Relaxed crystal structures

NiHg2In2 (Pn-3m), relaxed in r2SCAN:
{"group": "Pn-3m", "origin": 1, "cell": {"a": 6.077}, "sites": [["Ni", "2a", 0, 0, 0], ["In", "4b", 0.25, 0.25, 0.25], ["Hg", "4c", 0.75, 0.75, 0.75]]}

Ni2HgIn9 (P6/mmm), relaxed in r2SCAN:
{"group": "P6/mmm", "cell": {"a": 8.677, "c": 4.29}, "sites": [["Hg", "1a", 0, 0, 0], ["Ni", "2c", "1/3", "2/3", 0], ["In", "3f", 0.5, 0, 0], ["In", "6m", 0.2052, 0.4104, 0.5]]}

NiHgIn4 (Cmmm), relaxed in r2SCAN:
{"group": "Cmmm", "cell": {"a": 8.74, "b": 15.12, "c": 4.196}, "sites": [["Hg", "2a", 0, 0, 0], ["Hg", "2b", 0.5, 0, 0], ["Ni", "4i", 0, 0.3302, 0], ["In", "4e", 0.25, 0.25, 0], ["In", "4j", 0, 0.2028, 0.5], ["In", "8q", 0.3109, 0.1014, 0.5]]}

NiHgIn4 (Cmmm), relaxed in PBEsol:
{"group": "Cmmm", "cell": {"a": 8.695, "b": 15.038, "c": 4.128}, "sites": [["Hg", "2a", 0, 0, 0], ["Hg", "2b", 0.5, 0, 0], ["Ni", "4i", 0, 0.3303, 0], ["In", "4e", 0.25, 0.25, 0], ["In", "4j", 0, 0.2012, 0.5], ["In", "8q", 0.3099, 0.1009, 0.5]]}

Ni2CdIn8 (Cmmm), relaxed in r2SCAN:
{"group": "Cmmm", "cell": {"a": 8.712, "b": 15.129, "c": 4.169}, "sites": [["Cd", "2b", 0.5, 0, 0], ["Ni", "4i", 0, 0.3305, 0], ["In", "4e", 0.25, 0.25, 0], ["In", "4j", 0, 0.2005, 0.5], ["In", "8q", 0.3125, 0.1017, 0.5]]}

NiHgIn4 (Cmmm), no spin, relaxed in r2SCAN:
{"group": "Cmmm", "cell": {"a": 8.823, "b": 15.194, "c": 4.207}, "sites": [["Hg", "2d", 0, 0, 0.5], ["Hg", "2b", 0.5, 0, 0], ["Ni", "4i", 0, 0.3295, 0], ["In", "4e", 0.25, 0.25, 0], ["In", "4j", 0, 0.2053, 0.5], ["In", "8q", 0.3154, 0.1025, 0.5]]}
